Relaxed structures from a DFT study of an interstitial N2 molecule in amorphous InGaZnO4 of low density (4.75 g/cm³)

They can include metastable forms and reference structures, such as a clean host or a free molecule. Learned potentials proposed many of the starting structures, and made any amorphous part.

A periodic cell (Ga24In24N2O96Zn24), relaxed in r2SCAN:
170
Lattice="13.7357 0 0 0 13.7357 0 0 0 13.7357" pbc="T T T"
O 12.246 10.064 0.011
Ga 9.731 1.859 0.088
O 13.086 3.221 0.067
O 4.657 4.958 0.056
O 7.915 1.248 0.244
Ga 9.32 5.058 0.198
O 9.206 9.595 0.182
Ga 13.126 11.67 0.186
O 6.605 7.451 0.309
O 9.136 12.464 0.308
Ga 6.274 5.67 0.521
Zn 2.709 9.379 0.471
O 10.198 3.52 0.808
O 6.416 11.898 0.794
Zn 5.168 8.453 0.856
O 11.979 12.9 0.898
In 1.374 3.319 1.013
Zn 8.309 8.077 1.012
O 1.033 11.557 0.976
In 4.258 1.881 1.111
O 1.888 5.441 1.107
O 9.138 6.382 1.45
O 1 8.844 1.358
Ga 12.014 3.829 1.488
In 8.332 10.983 1.544
Zn 2.044 13.233 1.493
O 4.018 13.511 1.45
O 0.636 0.933 1.552
O 11.747 5.644 1.728
In 0.119 6.339 1.676
O 4.14 9.589 1.913
O 9.9 1.04 1.989
Zn 7.887 0.863 2.205
Ga 10.752 13.201 2.272
O 2.796 2.729 2.392
O 0.076 4.153 2.438
O 6.365 5.396 2.359
O 7.731 9.27 2.529
Zn 5.481 12.338 2.556
Ga 10.331 6.085 2.833
In 0.919 10.459 2.842
O 5.345 2.641 2.881
O 8.147 2.718 2.861
O 9.789 11.759 2.898
O 11.677 2.807 3.019
Ga 6.755 3.789 3.145
Zn 0.094 0.161 3.348
Zn 3.739 3.979 3.327
O 6.678 13.662 3.253
Ga 9.884 2.716 3.436
O 1.509 12.543 3.433
O 13.673 7.042 3.542
O 12.726 10.159 3.541
Ga 4.058 9.63 3.737
O 12.006 13.159 3.676
O 10.5 7.608 3.818
Zn 12.318 8.348 3.88
O 9.76 4.684 3.951
In 5.914 6.585 4.047
Zn 8.722 8.647 4.011
O 4.633 11.389 4.004
Zn 5.562 1.083 4.236
In 13.337 3.263 4.203
O 4.185 5.399 4.34
O 2.276 9.919 4.362
In 11.136 11.158 4.378
O 7.832 6.995 4.636
O 4.637 8.124 4.612
O 3.796 0.546 4.945
O 10.01 1.628 4.939
O 6.833 4.519 4.906
In 2.998 12.348 4.918
O 13.592 1.359 4.978
Zn 11.601 0.517 5.205
Ga 8.583 5.347 5.255
Ga 0.036 6.535 5.314
O 9.794 9.715 5.339
Zn 3.416 6.702 5.496
O 13.56 4.707 5.598
O 1.626 7.267 5.838
O 12.519 7.779 5.865
O 5.72 1.92 6.047
In 10.534 7.899 6.224
O 11.095 12.032 6.222
Zn 1.855 9.653 6.279
Ga 3.845 1.499 6.503
Ga 6.637 3.436 6.451
O 9.51 6.181 6.63
O 8.489 3.717 6.678
O 2.522 11.475 6.711
N 6.777 12.103 6.692
Zn 0.358 0.909 6.836
In 9.801 2.133 6.909
N 7.706 11.572 6.909
O 11.508 0.834 7.174
Zn 9.925 10.717 7.169
O 2.366 0.594 7.378
Zn 13.201 4.101 7.426
O 3.65 6.282 7.431
O 3.464 2.932 7.538
O 13.611 12.895 7.63
O 11.241 3.608 7.653
Ga 11.792 12.812 7.807
In 1.762 6.982 7.945
O 6.132 4.213 8.006
O 1.412 9.035 7.987
O 10.092 8.974 8
O 0.065 2.371 8.206
O 0.009 5.786 8.161
In 9.765 4.978 8.268
In 1.777 12.455 8.397
In 4.128 4.665 8.563
O 10.442 11.85 8.724
O 9.574 1.659 8.962
In 2.092 2.162 9.002
In 11.786 1.999 9.1
O 10.954 6.263 9.444
O 2.287 4.238 9.577
Ga 12.8 6.232 9.649
Ga 6.79 3.844 9.716
In 10.862 8.383 9.744
O 8.508 4.476 9.828
O 12.91 8.09 9.905
O 11.853 13.709 9.9
O 1.597 0.28 10.021
O 1.6 11.159 10.015
O 1.928 7.186 10.051
In 1.011 9.12 10.052
O 6.83 2.033 10.28
Ga 10.341 12.623 10.356
Ga 8.616 1.515 10.502
O 5.232 4.494 10.457
O 11.599 3.295 10.648
Zn 13.559 0.016 10.742
Ga 1.619 5.523 10.729
O 3.569 1.942 10.782
O 13.542 5.306 11.087
O 8.856 13.492 11.102
Zn 5.321 1.146 11.223
Zn 9.946 4.12 11.177
Zn 13.059 3.524 11.827
O 10.729 8.414 11.772
O 10.735 11.463 11.759
Ga 2.22 1.181 11.888
O 0.369 1.702 11.855
O 8.974 2.572 12.022
In 4.089 3.711 12.045
In 1.775 11.571 12.046
O 5.785 13.18 11.965
O 0.874 9.604 12.144
O 2.569 5.13 12.199
O 13.61 12.705 12.447
O 10.265 5.505 12.457
Zn 11.566 6.806 12.611
O 2.702 13.352 12.711
Ga 10.585 9.912 12.802
O 11.127 1.042 12.947
O 5.375 2.246 13.027
Zn 7.2 2.814 12.98
O 3.435 10.704 12.991
Zn 10.689 12.918 13.041
In 7.564 13.139 12.957
O 2.688 2.421 13.348
In 4.54 12.34 13.432
O 7.577 4.606 13.53
Ga 13.7 8.867 13.537
In 13.099 0.976 13.634
O 13.138 7.151 13.555
O 3.61 7.77 13.617
Ga 3.139 6.069 13.683

A periodic cell (Ga24In24N2O96Zn24), relaxed in HSE06:
170
Lattice="13.7357 0 0 0 13.7357 0 0 0 13.7357" pbc="T T T"
Ga 9.74 1.85 0.097
O 13.095 3.215 0.073
O 4.65 4.977 0.05
O 7.928 1.234 0.238
Ga 9.313 5.048 0.197
O 9.218 9.599 0.155
Ga 13.15 11.673 0.186
O 6.605 7.442 0.298
O 9.13 12.452 0.284
Ga 6.271 5.668 0.525
Zn 2.704 9.39 0.483
O 10.204 3.518 0.794
Zn 5.149 8.451 0.794
O 6.419 11.896 0.781
O 11.989 12.89 0.891
In 1.38 3.341 0.999
O 1.844 5.457 1.045
Zn 8.309 8.081 0.988
O 1.027 11.559 1.024
In 4.247 1.883 1.099
O 9.15 6.386 1.434
O 0.986 8.868 1.353
O 4.011 13.522 1.421
Ga 12.013 3.824 1.483
In 8.355 10.976 1.52
Zn 2.045 13.222 1.54
O 0.629 0.914 1.562
O 11.747 5.632 1.74
In 0.098 6.34 1.667
O 4.138 9.55 1.916
O 9.91 1.028 1.982
Zn 7.905 0.868 2.212
Ga 10.768 13.197 2.265
O 2.808 2.757 2.361
O 0.083 4.143 2.432
O 6.353 5.398 2.366
O 7.762 9.281 2.509
Zn 5.499 12.336 2.546
O 8.158 2.732 2.849
Ga 10.326 6.093 2.826
O 5.352 2.641 2.875
In 0.905 10.454 2.866
O 9.806 11.751 2.877
O 11.662 2.833 3.026
Ga 6.759 3.791 3.143
O 6.68 13.668 3.248
Zn 3.768 3.971 3.33
Zn 0.094 0.151 3.367
Ga 9.877 2.753 3.459
O 13.664 7.039 3.528
O 1.515 12.539 3.47
O 12.723 10.161 3.576
Ga 4.052 9.618 3.732
O 11.997 13.163 3.683
O 10.487 7.609 3.812
Zn 12.309 8.342 3.887
O 9.744 4.705 3.953
Zn 8.706 8.648 4.017
O 4.622 11.381 3.986
In 5.906 6.579 4.055
Zn 5.575 1.083 4.247
In 13.333 3.267 4.187
O 4.2 5.389 4.356
O 2.273 9.912 4.367
In 11.122 11.16 4.377
O 4.642 8.119 4.609
O 7.808 6.996 4.651
O 6.845 4.505 4.906
In 3.021 12.351 4.921
O 3.813 0.539 4.964
O 13.584 1.378 4.972
O 10.002 1.663 4.953
Zn 11.591 0.551 5.189
Ga 8.575 5.359 5.263
Ga 0.028 6.52 5.296
O 9.792 9.709 5.345
Zn 3.427 6.693 5.514
O 13.524 4.697 5.582
O 1.621 7.2 5.838
O 12.499 7.746 5.855
O 5.734 1.914 6.063
In 10.529 7.901 6.223
O 11.092 12.012 6.218
Zn 1.874 9.701 6.299
Ga 3.859 1.495 6.517
Ga 6.646 3.434 6.455
O 9.505 6.19 6.636
O 8.491 3.72 6.684
O 2.539 11.511 6.719
Zn 0.352 0.922 6.837
In 9.8 2.145 6.923
N 7.557 11.466 7.116
N 6.561 11.901 7.078
O 11.501 0.836 7.166
Zn 9.93 10.71 7.178
O 2.369 0.61 7.378
Zn 13.191 4.109 7.42
O 3.48 2.928 7.545
O 3.658 6.288 7.455
O 13.611 12.896 7.617
O 11.228 3.612 7.666
Ga 11.792 12.815 7.781
In 1.763 6.978 7.934
O 6.133 4.211 8.004
O 1.422 9.023 7.977
O 10.106 8.965 8.002
O 0.06 2.378 8.205
O 0.022 5.782 8.166
In 9.772 4.994 8.268
In 1.771 12.481 8.396
In 4.137 4.664 8.561
O 10.454 11.866 8.715
O 9.574 1.655 8.958
In 2.091 2.171 8.989
In 11.781 2 9.097
O 10.975 6.264 9.435
O 2.297 4.235 9.556
Ga 12.821 6.239 9.65
Ga 6.798 3.852 9.709
In 10.876 8.37 9.731
O 8.518 4.481 9.814
O 12.917 8.098 9.895
O 11.858 13.727 9.904
O 1.586 0.302 9.996
O 1.916 7.186 10.035
In 1.02 9.12 10.038
O 1.617 11.156 9.992
O 6.837 2.042 10.272
Ga 10.35 12.638 10.343
Ga 8.615 1.513 10.495
O 5.24 4.492 10.451
O 11.603 3.282 10.647
Ga 1.633 5.517 10.706
Zn 13.562 0.018 10.758
O 3.568 1.954 10.782
O 13.564 5.296 11.072
O 8.86 13.493 11.089
Zn 5.321 1.148 11.208
Zn 9.95 4.113 11.18
O 10.721 8.436 11.745
O 10.745 11.483 11.745
Zn 13.062 3.519 11.825
Ga 2.228 1.187 11.883
O 0.377 1.689 11.875
O 8.975 2.563 12.017
In 4.105 3.714 12.041
In 1.802 11.565 12.014
O 5.801 13.188 11.963
O 0.882 9.608 12.129
O 2.601 5.133 12.163
O 10.253 5.506 12.46
O 13.652 12.694 12.453
Zn 11.521 6.841 12.626
O 2.741 13.342 12.635
Ga 10.594 9.932 12.778
In 7.57 13.137 12.948
O 11.145 1.043 12.969
O 5.371 2.256 13.032
Zn 7.207 2.802 12.99
O 3.436 10.723 13.004
Zn 10.697 12.92 13.046
O 2.685 2.425 13.345
In 4.546 12.354 13.414
Ga 13.703 8.877 13.526
In 13.114 0.976 13.645
O 7.57 4.594 13.552
O 13.099 7.178 13.572
O 3.583 7.778 13.584
Ga 3.13 6.076 13.652
O 12.257 10.081 13.716
